Relaxed structures from a DFT study of CH3C(CH)CC(CH2)CH3 adsorbed on Ru(10-11)

They can include metastable forms and reference structures, such as a clean host or a free molecule. Learned potentials proposed many of the starting structures, and made any amorphous part.

A slab (C7H9Ru56), relaxed in rev-vdW-DF2 with the first 28 atoms held:
72
Lattice="9.7555 0 0 -4.8777 9.4871 0 0 0 25" pbc="T T F"
Ru 3.493 0 6
Ru 8.371 1.355 6
Ru 3.493 2.711 6
Ru -1.385 4.066 6
Ru 3.493 5.421 6
Ru -1.385 6.777 6
Ru 3.493 8.132 6
Ru 0.866 0 6.343
Ru 5.743 1.355 6.343
Ru 0.866 2.711 6.343
Ru 5.744 4.066 6.343
Ru 0.866 5.421 6.343
Ru 5.744 6.777 6.343
Ru 0.866 8.132 6.343
Ru 7.241 0 8.058
Ru 2.363 1.355 8.058
Ru 7.241 2.711 8.058
Ru 2.363 4.066 8.058
Ru -2.515 5.421 8.058
Ru 2.363 6.777 8.058
Ru -2.515 8.132 8.058
Ru 4.614 0 8.401
Ru -0.264 1.355 8.401
Ru 4.614 2.711 8.401
Ru -0.264 4.066 8.401
Ru 4.614 5.421 8.401
Ru -0.264 6.777 8.401
Ru 4.614 8.132 8.401
Ru 6.119 4.071 10.143
Ru 1.232 8.141 10.128
Ru 1.213 0.005 10.153
Ru 6.092 1.361 10.152
Ru 1.237 2.717 10.155
Ru 1.234 5.433 10.17
Ru 6.101 6.777 10.159
Ru 8.351 0.004 10.493
Ru 3.469 1.352 10.501
Ru -1.392 2.712 10.474
Ru 3.484 4.048 10.452
Ru -1.394 5.433 10.5
Ru 3.465 6.788 10.464
Ru -1.393 8.125 10.494
Ru 5.004 0.009 12.15
Ru 0.134 1.361 12.141
Ru 5.031 2.71 12.132
Ru 0.112 4.093 12.143
Ru 4.991 5.423 12.111
Ru 5.004 8.127 12.14
Ru 0.125 6.744 12.213
Ru 7.224 1.355 12.425
Ru 2.343 8.166 12.413
Ru -2.535 9.482 12.427
Ru 2.377 2.696 12.473
Ru 7.203 4.032 12.491
Ru 2.45 5.452 12.517
Ru -2.541 6.842 12.508
C 0.176 5.334 13.833
C -2.317 5.456 14.026
C 2.402 4.197 14.323
H 1.888 3.179 14.359
C -1.049 4.978 14.486
C 1.518 5.343 14.45
H 6.622 5.407 14.764
H 3.321 4.204 14.916
H 1.385 7.372 15.196
C 1.833 6.406 15.479
H 2.918 6.542 15.6
H -0.12 3.552 15.838
C -0.984 4.229 15.797
H 7.856 3.646 15.967
H 1.416 6.115 16.462
H -0.885 4.954 16.624

A slab (C7H9Ru56), relaxed in rev-vdW-DF2 with the first 28 atoms held:
72
Lattice="9.7555 0 0 -4.8777 9.4871 0 0 0 25" pbc="T T F"
Ru 3.493 0 6
Ru 8.371 1.355 6
Ru 3.493 2.711 6
Ru -1.385 4.066 6
Ru 3.493 5.421 6
Ru -1.385 6.777 6
Ru 3.493 8.132 6
Ru 0.866 0 6.343
Ru 5.743 1.355 6.343
Ru 0.866 2.711 6.343
Ru 5.744 4.066 6.343
Ru 0.866 5.421 6.343
Ru 5.744 6.777 6.343
Ru 0.866 8.132 6.343
Ru 7.241 0 8.058
Ru 2.363 1.355 8.058
Ru 7.241 2.711 8.058
Ru 2.363 4.066 8.058
Ru -2.515 5.421 8.058
Ru 2.363 6.777 8.058
Ru -2.515 8.132 8.058
Ru 4.614 0 8.401
Ru -0.264 1.355 8.401
Ru 4.614 2.711 8.401
Ru -0.264 4.066 8.401
Ru 4.614 5.421 8.401
Ru -0.264 6.777 8.401
Ru 4.614 8.132 8.401
Ru 1.217 2.72 10.146
Ru 1.222 5.428 10.143
Ru 1.218 8.136 10.14
Ru 1.2 0.009 10.163
Ru 6.089 1.353 10.151
Ru 6.108 4.076 10.167
Ru 6.095 6.779 10.158
Ru 8.351 0.013 10.497
Ru 3.463 1.35 10.488
Ru 8.353 2.707 10.481
Ru 3.505 4.078 10.483
Ru -1.41 5.438 10.488
Ru 3.502 6.782 10.498
Ru -1.409 8.14 10.484
Ru 0.117 1.39 12.145
Ru 4.997 2.714 12.148
Ru 0.139 4.08 12.144
Ru 0.151 6.775 12.138
Ru 0.12 9.454 12.133
Ru 5.033 5.417 12.198
Ru 5 8.161 12.18
Ru 2.358 0.066 12.431
Ru 2.337 2.731 12.405
Ru 2.344 5.422 12.408
Ru 2.326 8.129 12.41
Ru 7.224 1.313 12.454
Ru 7.306 4.029 12.508
Ru -2.463 6.809 12.472
C 6.053 2.857 13.868
C 6.095 5.344 14.017
C -3.695 7.863 14.117
H 4.907 7.855 14.125
H 6.274 1.914 14.434
C -3.09 6.596 14.521
C 6.387 4.047 14.6
H -3.333 8.747 14.669
H -1.213 5.927 15.407
H -1.467 7.678 15.416
C -1.971 6.708 15.539
H -1.667 3.918 15.97
C 6.991 3.852 15.978
H 6.725 2.853 16.35
H -2.358 6.66 16.571
H 6.608 4.593 16.691

A slab (C7H9Ru56), relaxed in rev-vdW-DF2 with the first 28 atoms held:
72
Lattice="9.7555 0 0 -4.8777 9.4871 0 0 0 25" pbc="T T F"
Ru 3.493 0 6
Ru 8.371 1.355 6
Ru 3.493 2.711 6
Ru -1.385 4.066 6
Ru 3.493 5.421 6
Ru -1.385 6.777 6
Ru 3.493 8.132 6
Ru 0.866 0 6.343
Ru 5.743 1.355 6.343
Ru 0.866 2.711 6.343
Ru 5.744 4.066 6.343
Ru 0.866 5.421 6.343
Ru 5.744 6.777 6.343
Ru 0.866 8.132 6.343
Ru 7.241 0 8.058
Ru 2.363 1.355 8.058
Ru 7.241 2.711 8.058
Ru 2.363 4.066 8.058
Ru -2.515 5.421 8.058
Ru 2.363 6.777 8.058
Ru -2.515 8.132 8.058
Ru 4.614 0 8.401
Ru -0.264 1.355 8.401
Ru 4.614 2.711 8.401
Ru -0.264 4.066 8.401
Ru 4.614 5.421 8.401
Ru -0.264 6.777 8.401
Ru 4.614 8.132 8.401
Ru 6.099 1.353 10.146
Ru 1.226 2.712 10.144
Ru 6.101 4.073 10.149
Ru 6.121 6.772 10.146
Ru 1.241 0.011 10.168
Ru 1.219 5.433 10.156
Ru 1.237 8.137 10.15
Ru 8.371 0.01 10.487
Ru 3.477 1.361 10.475
Ru 8.358 2.704 10.488
Ru 3.469 4.071 10.491
Ru -1.389 5.407 10.467
Ru 3.49 6.792 10.492
Ru -1.405 8.126 10.476
Ru 5.004 0.001 12.118
Ru 5.018 2.707 12.141
Ru 0.131 4.09 12.141
Ru 5.022 5.425 12.146
Ru 0.148 6.765 12.123
Ru 5.022 8.152 12.143
Ru 0.096 1.355 12.204
Ru 2.35 2.75 12.414
Ru 7.22 4.071 12.424
Ru 2.359 5.431 12.43
Ru 2.443 0.052 12.525
Ru 7.208 1.391 12.479
Ru -2.518 6.71 12.494
Ru 2.366 8.13 12.463
C -4.366 9.197 13.894
C -2.222 7.979 14.041
C 7.82 0.159 14.144
C 9.216 0.644 14.286
H 2.848 8.514 14.332
H -1.301 7.807 14.616
C -3.114 8.95 14.591
H 7.107 0.628 14.845
H 0.567 2.314 15.169
H -1.192 2.474 15.216
C -0.366 1.754 15.312
H 2.233 1.201 15.832
C 2.143 0.11 15.907
H -1.767 9.204 16.247
H -0.385 1.35 16.339
H -3.486 9.371 16.68

A slab (C7H9Ru56), relaxed in rev-vdW-DF2 with the first 28 atoms held:
72
Lattice="9.7555 0 0 -4.8777 9.4871 0 0 0 25" pbc="T T F"
Ru 3.493 0 6
Ru 8.371 1.355 6
Ru 3.493 2.711 6
Ru -1.385 4.066 6
Ru 3.493 5.421 6
Ru -1.385 6.777 6
Ru 3.493 8.132 6
Ru 0.866 0 6.343
Ru 5.743 1.355 6.343
Ru 0.866 2.711 6.343
Ru 5.744 4.066 6.343
Ru 0.866 5.421 6.343
Ru 5.744 6.777 6.343
Ru 0.866 8.132 6.343
Ru 7.241 0 8.058
Ru 2.363 1.355 8.058
Ru 7.241 2.711 8.058
Ru 2.363 4.066 8.058
Ru -2.515 5.421 8.058
Ru 2.363 6.777 8.058
Ru -2.515 8.132 8.058
Ru 4.614 0 8.401
Ru -0.264 1.355 8.401
Ru 4.614 2.711 8.401
Ru -0.264 4.066 8.401
Ru 4.614 5.421 8.401
Ru -0.264 6.777 8.401
Ru 4.614 8.132 8.401
Ru 1.22 2.719 10.147
Ru 1.225 5.428 10.135
Ru 1.227 8.142 10.125
Ru 1.201 0.004 10.156
Ru 6.092 1.363 10.151
Ru 6.104 4.075 10.169
Ru 6.105 6.782 10.152
Ru 3.466 1.356 10.49
Ru 8.357 2.71 10.471
Ru 3.481 4.083 10.499
Ru -1.394 5.423 10.491
Ru 3.475 6.774 10.49
Ru -1.409 8.128 10.489
Ru 3.477 9.484 10.489
Ru 0.128 1.367 12.14
Ru 5.023 2.709 12.149
Ru 0.139 6.792 12.149
Ru 5 8.162 12.148
Ru 0.126 9.481 12.14
Ru 0.137 4.057 12.184
Ru 5.002 5.424 12.168
Ru 2.348 0.033 12.421
Ru 7.213 1.342 12.428
Ru 2.364 2.673 12.42
Ru 2.349 8.181 12.414
Ru 7.241 3.971 12.5
Ru 2.382 5.421 12.461
Ru -2.487 6.826 12.548
C 0.517 5.543 13.722
C -1.931 5.237 13.983
H 5.083 5.497 14.108
C 5.725 6.458 14.128
C -0.566 4.807 14.307
H 1.482 5.51 14.344
H 5.149 7.268 14.601
C -2.695 6.225 14.657
H -1.106 3.101 15.521
H 0.639 3.471 15.508
C -0.367 3.914 15.509
C -2.166 7.031 15.811
H -1.072 7.117 15.767
H -2.596 8.043 15.806
H -0.491 4.501 16.437
H -2.444 6.552 16.767

A slab (C7H9Ru56), relaxed in rev-vdW-DF2 with the first 28 atoms held:
72
Lattice="9.7555 0 0 -4.8777 9.4871 0 0 0 25" pbc="T T F"
Ru 3.493 0 6
Ru 8.371 1.355 6
Ru 3.493 2.711 6
Ru -1.385 4.066 6
Ru 3.493 5.421 6
Ru -1.385 6.777 6
Ru 3.493 8.132 6
Ru 0.866 0 6.343
Ru 5.743 1.355 6.343
Ru 0.866 2.711 6.343
Ru 5.744 4.066 6.343
Ru 0.866 5.421 6.343
Ru 5.744 6.777 6.343
Ru 0.866 8.132 6.343
Ru 7.241 0 8.058
Ru 2.363 1.355 8.058
Ru 7.241 2.711 8.058
Ru 2.363 4.066 8.058
Ru -2.515 5.421 8.058
Ru 2.363 6.777 8.058
Ru -2.515 8.132 8.058
Ru 4.614 0 8.401
Ru -0.264 1.355 8.401
Ru 4.614 2.711 8.401
Ru -0.264 4.066 8.401
Ru 4.614 5.421 8.401
Ru -0.264 6.777 8.401
Ru 4.614 8.132 8.401
Ru 1.225 0.006 10.141
Ru 1.231 2.724 10.125
Ru 1.218 5.431 10.149
Ru 1.227 8.139 10.141
Ru 6.108 1.354 10.175
Ru 6.084 4.075 10.159
Ru 6.1 6.786 10.153
Ru 3.485 1.344 10.5
Ru 8.351 2.716 10.477
Ru 3.479 4.066 10.489
Ru -1.409 5.426 10.489
Ru 3.49 6.77 10.471
Ru -1.389 8.159 10.506
Ru 3.481 9.481 10.476
Ru 0.128 1.366 12.139
Ru 5.002 2.74 12.149
Ru 0.129 4.068 12.139
Ru 0.145 6.762 12.148
Ru 4.989 0.037 12.211
Ru 5.007 5.431 12.151
Ru 5.009 8.126 12.187
Ru 2.35 2.751 12.409
Ru 7.221 4.081 12.422
Ru 2.343 5.409 12.428
Ru -2.504 6.747 12.421
Ru 2.364 0.011 12.456
Ru 7.279 1.385 12.507
Ru 2.353 8.06 12.469
C 0.43 0.13 13.744
C 2.833 9.354 13.955
C 5.299 0.387 14.323
C 4.181 8.966 14.347
H 1.359 0.105 14.396
C 6.728 0.706 14.559
H 4.619 1.145 14.738
H 0.13 8.864 14.671
H 6.485 2.556 15.647
H 3.588 7.331 15.635
H 5.34 7.671 15.638
C 4.342 8.129 15.593
C 7.096 1.64 15.688
H 8.156 1.929 15.652
H 4.21 8.767 16.485
H 6.896 1.153 16.661
